Relaxed structures: I4/mcm CuAl2(110) on P4/mmm FePt(101)

2 cells of CuAl2(110) on 3 of FePt(101), with [001] along [10-1]; the film is strained by −3.4% and −3.9% in the plane and +2.8% along its normal. The learned potential PET-MAD placed the film on the substrate, for up to three pairs of terminations. DFT then relaxed up to 6 Å on each side of the interface, with the rest of the substrate held and the rest of the film rigid, and the same atoms of each slab alone.

The interface (24 Al, 12 Cu, 18 Fe and 18 Pt atoms), relaxed in r2SCAN+rVV10:
72
Lattice="0 4.6038 0 -8.1816 0 0 0 0 38.4" pbc="T T F"
Fe -5.454 1.13 7.095
Fe -2.727 1.13 7.095
Fe 0 1.13 7.095
Pt -6.818 3.432 7.095
Pt -4.091 3.432 7.095
Pt -1.364 3.432 7.095
Pt -6.818 0.444 9.292
Pt -4.091 0.444 9.292
Pt -1.364 0.444 9.292
Fe -5.454 2.746 9.292
Fe -2.727 2.746 9.292
Fe 0 2.746 9.292
Pt -6.818 2.059 11.489
Pt -4.091 2.059 11.489
Pt -1.364 2.059 11.489
Fe -5.454 4.361 11.489
Fe -2.727 4.361 11.489
Fe 0 4.361 11.489
Fe -8.177 1.438 13.699
Fe -5.458 1.438 13.699
Fe -2.727 1.436 13.691
Pt -6.818 3.725 13.687
Pt -4.094 3.721 13.673
Pt -1.36 3.721 13.673
Pt -4.09 0.73 15.849
Pt -1.363 0.731 15.85
Pt -6.817 0.743 15.869
Fe -8.165 3.012 15.922
Fe -5.47 3.012 15.922
Fe -2.726 3.01 15.864
Fe -8.179 4.544 17.95
Fe -5.455 4.544 17.95
Fe -2.726 4.535 17.977
Pt -4.074 2.298 18.12
Pt -1.379 2.298 18.122
Pt -6.816 2.162 18.283
Al -4.064 0.747 20.049
Al -1.385 0.746 20.05
Al -5.434 3.108 20.081
Al -0.015 3.108 20.082
Al -6.815 0.814 20.869
Al -2.724 3.093 20.919
Cu -4.763 1.945 22.138
Cu -0.685 1.945 22.14
Cu -4.774 4.249 22.158
Cu -0.673 4.249 22.159
Al -2.724 0.804 22.943
Al -6.814 3.074 22.926
Al -8.134 0.777 24.297
Al -5.495 0.777 24.296
Al -4.039 3.079 24.299
Al -1.408 3.079 24.3
Al -2.723 0.77 25.622
Al -6.814 3.072 25.622
Cu -4.769 1.922 26.459
Cu -0.679 1.922 26.46
Cu -4.77 4.224 26.46
Cu -0.678 4.224 26.459
Al -6.814 0.771 27.285
Al -2.723 3.073 27.285
Al -4.048 0.766 28.62
Al -1.393 0.766 28.62
Al -8.139 3.068 28.62
Al -5.484 3.068 28.62
Al -6.81 0.761 29.978
Al -2.72 3.063 29.978
Cu -4.767 1.912 30.773
Cu -0.674 1.912 30.776
Cu -4.765 4.214 30.776
Cu -0.676 4.214 30.773
Al -2.719 0.762 31.348
Al -6.81 3.064 31.348

The strained slab of I4/mcm CuAl2(110) alone (24 Al and 12 Cu atoms), relaxed in r2SCAN+rVV10:
36
Lattice="0 4.6038 0 -8.1816 0 0 0 0 25.6" pbc="T T F"
Al -4.056 0.806 7.062
Al -1.37 0.806 7.061
Al -8.147 3.108 7.062
Al -5.461 3.108 7.061
Al -6.805 0.806 8.29
Al -2.714 3.108 8.291
Cu -4.759 1.957 9.282
Cu -0.669 1.958 9.282
Cu -4.76 4.259 9.282
Cu -0.668 4.26 9.282
Al -2.714 0.806 10.053
Al -6.805 3.108 10.053
Al -8.116 0.808 11.433
Al -5.493 0.808 11.433
Al -4.025 3.11 11.433
Al -1.402 3.11 11.433
Al -2.713 0.809 12.771
Al -6.803 3.111 12.771
Cu -4.759 1.961 13.609
Cu -0.669 1.961 13.61
Cu -4.76 4.263 13.61
Cu -0.668 4.263 13.609
Al -6.803 0.81 14.434
Al -2.713 3.112 14.434
Al -4.038 0.805 15.77
Al -1.383 0.806 15.77
Al -8.128 3.107 15.77
Al -5.473 3.108 15.77
Al -6.8 0.8 17.127
Al -2.709 3.102 17.127
Cu -4.756 1.951 17.922
Cu -0.664 1.951 17.926
Cu -4.755 4.253 17.926
Cu -0.666 4.253 17.922
Al -2.709 0.801 18.497
Al -6.8 3.103 18.497

The interface (24 Al, 12 Cu, 18 Fe and 18 Pt atoms), relaxed in r2SCAN+rVV10:
72
Lattice="0 4.6038 0 -8.1816 0 0 0 0 38.4" pbc="T T F"
Fe -5.454 1.13 7.092
Fe -2.727 1.13 7.092
Fe 0 1.13 7.092
Pt -6.818 3.432 7.092
Pt -4.091 3.432 7.092
Pt -1.364 3.432 7.092
Pt -6.818 0.444 9.289
Pt -4.091 0.444 9.289
Pt -1.364 0.444 9.289
Fe -5.454 2.746 9.289
Fe -2.727 2.746 9.289
Fe 0 2.746 9.289
Pt -6.818 2.059 11.487
Pt -4.091 2.059 11.487
Pt -1.364 2.059 11.487
Fe -5.454 4.361 11.487
Fe -2.727 4.361 11.487
Fe 0 4.361 11.487
Fe 0 1.367 13.641
Fe -5.456 1.398 13.707
Fe -2.726 1.398 13.707
Pt -6.816 3.672 13.67
Pt -4.091 3.717 13.678
Pt -1.365 3.672 13.67
Pt -6.833 0.675 15.847
Pt -1.349 0.676 15.846
Fe 0 2.977 15.836
Pt -4.091 0.709 15.939
Fe -5.406 2.967 15.859
Fe -2.775 2.967 15.86
Fe -5.574 4.582 17.919
Fe -2.606 4.581 17.918
Pt -6.786 2.332 17.97
Pt -1.394 2.331 17.971
Fe -8.178 0.016 18.383
Pt -4.09 2.25 18.694
Al -4.09 4.555 19.92
Al 0.001 2.274 19.974
Cu -6.127 1.122 20.336
Cu -2.053 1.122 20.337
Cu -6.146 3.433 20.35
Cu -2.034 3.433 20.35
Al -4.09 2.272 21.338
Al 0.001 4.586 21.304
Al -5.429 4.561 22.547
Al -2.751 4.561 22.547
Al -6.853 2.261 22.554
Al -1.328 2.261 22.554
Al -4.09 2.246 23.947
Al 0 4.546 23.926
Cu -6.138 1.094 24.743
Cu -2.043 1.093 24.742
Cu -6.136 3.396 24.74
Cu -2.045 3.396 24.74
Al 0 2.243 25.612
Al -4.091 4.544 25.612
Al -5.403 2.241 26.93
Al -2.771 2.237 26.928
Al -6.862 4.54 26.928
Al -1.312 4.543 26.93
Al -0.003 2.237 28.307
Al -4.094 4.539 28.307
Cu -6.137 1.087 29.076
Cu -2.048 1.086 29.075
Cu -6.138 3.388 29.075
Cu -2.046 3.388 29.076
Al -4.094 2.236 30.082
Al -0.003 4.538 30.082
Al -6.837 2.236 31.28
Al -1.346 2.238 31.274
Al -5.437 4.54 31.274
Al -2.746 4.538 31.28

The strained slab of I4/mcm CuAl2(110) alone (24 Al and 12 Cu atoms), relaxed in r2SCAN+rVV10:
36
Lattice="0 4.6038 0 -8.1816 0 0 0 0 25.6" pbc="T T F"
Al -8.179 2.245 7.006
Al -4.088 4.547 7.006
Cu -6.133 1.094 7.632
Cu -2.043 1.094 7.632
Cu -6.133 3.396 7.632
Cu -2.043 3.396 7.632
Al -4.088 2.245 8.44
Al -8.179 4.547 8.44
Al -6.857 2.246 9.795
Al -1.319 2.246 9.796
Al -5.41 4.548 9.796
Al -2.766 4.548 9.795
Al -4.089 2.246 11.108
Al -8.179 4.548 11.108
Cu -6.135 1.095 11.974
Cu -2.043 1.095 11.974
Cu -6.134 3.396 11.974
Cu -2.044 3.397 11.974
Al -8.18 2.247 12.832
Al -4.089 4.549 12.832
Al -5.401 2.246 14.15
Al -2.77 2.242 14.148
Al -6.861 4.544 14.148
Al -1.31 4.548 14.15
Al -0.002 2.241 15.526
Al -4.093 4.543 15.526
Cu -6.136 1.091 16.295
Cu -2.046 1.091 16.294
Cu -6.137 3.393 16.294
Cu -2.045 3.393 16.295
Al -4.092 2.241 17.302
Al -0.001 4.543 17.302
Al -6.835 2.24 18.499
Al -1.345 2.243 18.493
Al -5.435 4.544 18.493
Al -2.745 4.542 18.499
